Relaxed structures: Pnma LaScO3(100) on Pnma GdScO3(001)

1 cell of LaScO3(100) on 1 of GdScO3(001), with [001] along [100]; the film is strained by +1.2% and −2.1% in the plane and +0.4% along its normal. The learned potential PET-MAD placed the film on the substrate, for up to three pairs of terminations. DFT then relaxed up to 6 Å on each side of the interface, with the rest of the substrate held and the rest of the film rigid, and the same atoms of each slab alone.

The interface (14 Gd, 14 La, 84 O and 28 Sc atoms), relaxed in r2SCAN+rVV10:
140
Lattice="5.7402 0 0 0 7.9097 0 0 0 51.2" pbc="T T F"
O 2.095 0.186 6.593
O 2.091 3.765 6.588
O 0.332 5.931 6.848
Gd 3.09 1.98 7.319
Sc 0.225 3.996 7.364
Gd 2.606 5.934 7.368
Sc 0.225 7.867 7.37
O 5.368 1.976 7.639
O 4.079 4.5 8.432
O 4.083 7.359 8.434
O 1.089 4.39 9.121
O 1.095 7.461 9.119
O 2.531 1.977 9.389
Gd 5.375 5.927 9.901
Sc 2.909 3.97 10.062
Sc 2.911 7.892 10.063
Gd 0.374 1.979 10.175
O 3.208 5.932 10.767
O 4.622 0.579 11.106
O 4.623 3.38 11.105
O 1.757 0.512 11.72
O 1.757 3.443 11.72
O 0.299 5.932 12.081
Gd 3.228 1.977 12.661
Sc 0 0 12.761
Sc 0 3.955 12.761
Gd 2.512 5.932 12.86
O 5.441 1.977 13.441
O 3.983 4.467 13.802
O 3.983 7.398 13.802
O 1.113 4.467 14.446
O 1.113 7.398 14.446
O 2.571 1.977 14.806
Gd 5.382 5.932 15.387
Sc 2.87 0 15.487
Sc 2.87 3.955 15.487
Gd 0.358 1.977 15.586
O 3.169 5.932 16.166
O 4.627 0.512 16.527
O 4.627 3.443 16.527
O 1.757 0.512 17.171
O 1.757 3.443 17.171
O 0.299 5.932 17.532
Gd 3.228 1.977 18.113
Sc 0 0 18.212
Sc 0 3.955 18.212
Gd 2.512 5.932 18.312
O 5.441 1.977 18.892
O 3.983 4.467 19.253
O 3.983 7.398 19.253
O 1.115 4.467 19.885
O 1.115 7.397 19.886
O 2.569 1.977 20.254
Gd 5.364 5.932 20.796
Sc 2.863 0.009 20.934
Sc 2.863 3.945 20.933
Gd 0.355 1.977 21.042
O 3.159 5.932 21.608
O 4.617 0.503 21.956
O 4.616 3.451 21.956
O 1.746 0.524 22.606
O 1.746 3.43 22.606
O 0.302 5.932 22.955
Gd 3.205 1.977 23.619
Sc 5.722 3.985 23.616
Sc 5.722 7.879 23.616
Gd 2.53 5.931 23.747
O 5.451 1.977 24.248
O 3.937 4.34 24.647
O 3.937 7.523 24.647
O 1.145 4.433 25.293
O 1.145 7.431 25.294
O 2.633 1.977 25.968
Sc 2.886 4.019 26.386
Sc 2.886 7.845 26.386
La 0.191 1.976 26.485
La 5.621 5.932 26.623
O 3.268 5.932 26.935
O 4.545 0.438 27.613
O 4.545 3.515 27.614
O 1.659 4.049 28.102
O 1.66 7.814 28.102
La 2.929 1.976 29.075
O 5.24 5.931 29.1
Sc 5.734 0.003 29.336
Sc 5.733 3.95 29.336
La 2.82 5.931 29.414
O 0.523 1.977 29.535
O 4.027 0.4 30.48
O 4.026 3.553 30.48
O 1.175 4.368 31.007
O 1.178 7.493 31.006
La 5.689 1.977 31.936
O 3.456 5.931 31.996
Sc 2.872 0 32.192
Sc 2.871 3.953 32.192
O 2.286 1.977 32.388
La 0.053 5.932 32.448
O 4.565 0.415 33.376
O 4.566 3.538 33.378
O 1.697 4.368 33.913
O 1.694 7.494 33.911
La 2.922 1.977 34.841
O 5.156 5.931 34.901
Sc 0 -0.001 35.097
Sc 0.001 3.954 35.096
O 0.586 1.976 35.294
La 2.819 5.932 35.353
O 4.046 0.415 36.282
O 4.047 3.538 36.283
O 1.175 4.368 36.818
O 1.178 7.493 36.816
La 5.689 1.977 37.746
O 3.456 5.931 37.806
Sc 2.872 0 38.002
Sc 2.871 3.953 38.002
O 2.286 1.977 38.198
La 0.053 5.932 38.258
O 4.565 0.415 39.187
O 4.566 3.538 39.188
O 1.697 4.368 39.723
O 1.694 7.494 39.721
La 2.913 1.978 40.603
O 5.181 5.933 40.789
Sc 0.029 0.01 40.922
Sc 0.029 3.945 40.922
O 0.586 1.978 41.11
La 2.783 5.933 41.193
O 4.005 0.389 42.019
O 4.007 3.561 42.021
O 1.225 4.331 42.638
O 1.226 7.532 42.636
La 0.067 1.981 43.638
Sc 3.057 0.102 43.745
Sc 3.058 3.856 43.746
O 3.279 5.934 43.664
La 5.629 5.935 43.953
O 2.34 1.979 44.107
O 4.846 0.12 44.678
O 4.846 3.835 44.681

The strained slab of Pnma LaScO3(100) alone (14 La, 42 O and 14 Sc atoms), relaxed in r2SCAN+rVV10:
70
Lattice="5.7402 0 0 0 7.9097 0 0 0 33.6" pbc="T T F"
O 0.899 4.075 7.219
O 0.898 7.788 7.218
O 3.398 5.931 7.789
La 0.109 1.977 7.958
Sc 2.686 4.053 8.135
Sc 2.686 7.809 8.134
O 2.497 1.976 8.203
La 5.677 5.932 8.273
O 4.508 0.358 9.264
O 4.508 3.593 9.264
O 1.731 4.338 9.865
O 1.73 7.522 9.864
La 2.967 1.976 10.695
O 5.168 5.931 10.808
Sc 5.723 3.965 10.975
Sc 5.723 7.897 10.975
O 0.563 1.976 11.065
La 2.833 5.931 11.281
O 4.068 0.413 12.19
O 4.067 3.539 12.19
O 1.176 4.368 12.703
O 1.18 7.492 12.701
La 5.691 1.976 13.631
O 3.458 5.93 13.691
Sc 2.872 3.953 13.887
Sc 2.873 7.909 13.887
O 2.287 1.976 14.083
La 0.054 5.931 14.143
O 4.567 0.415 15.072
O 4.567 3.537 15.073
O 1.699 4.367 15.608
O 1.695 7.493 15.606
La 2.924 1.976 16.536
O 5.157 5.931 16.596
Sc 0.003 3.953 16.792
Sc 0.002 7.908 16.792
O 0.587 1.975 16.989
La 2.82 5.931 17.048
O 4.047 0.414 17.977
O 4.048 3.537 17.978
O 1.176 4.368 18.513
O 1.18 7.492 18.511
La 5.691 1.976 19.441
O 3.458 5.93 19.502
Sc 2.872 3.953 19.697
Sc 2.873 7.909 19.697
O 2.287 1.976 19.893
La 0.054 5.931 19.953
O 4.567 0.415 20.882
O 4.567 3.537 20.884
O 1.699 4.367 21.419
O 1.695 7.493 21.416
La 2.915 1.977 22.298
O 5.183 5.932 22.485
Sc 0.03 0.01 22.617
Sc 0.031 3.944 22.617
O 0.587 1.977 22.806
La 2.784 5.932 22.889
O 4.006 0.388 23.714
O 4.009 3.561 23.716
O 1.227 4.33 24.333
O 1.227 7.531 24.331
La 0.069 1.98 25.334
Sc 3.058 0.101 25.44
Sc 3.06 3.855 25.442
O 3.281 5.933 25.359
La 5.631 5.934 25.648
O 2.341 1.978 25.802
O 4.847 0.119 26.373
O 4.848 3.835 26.376
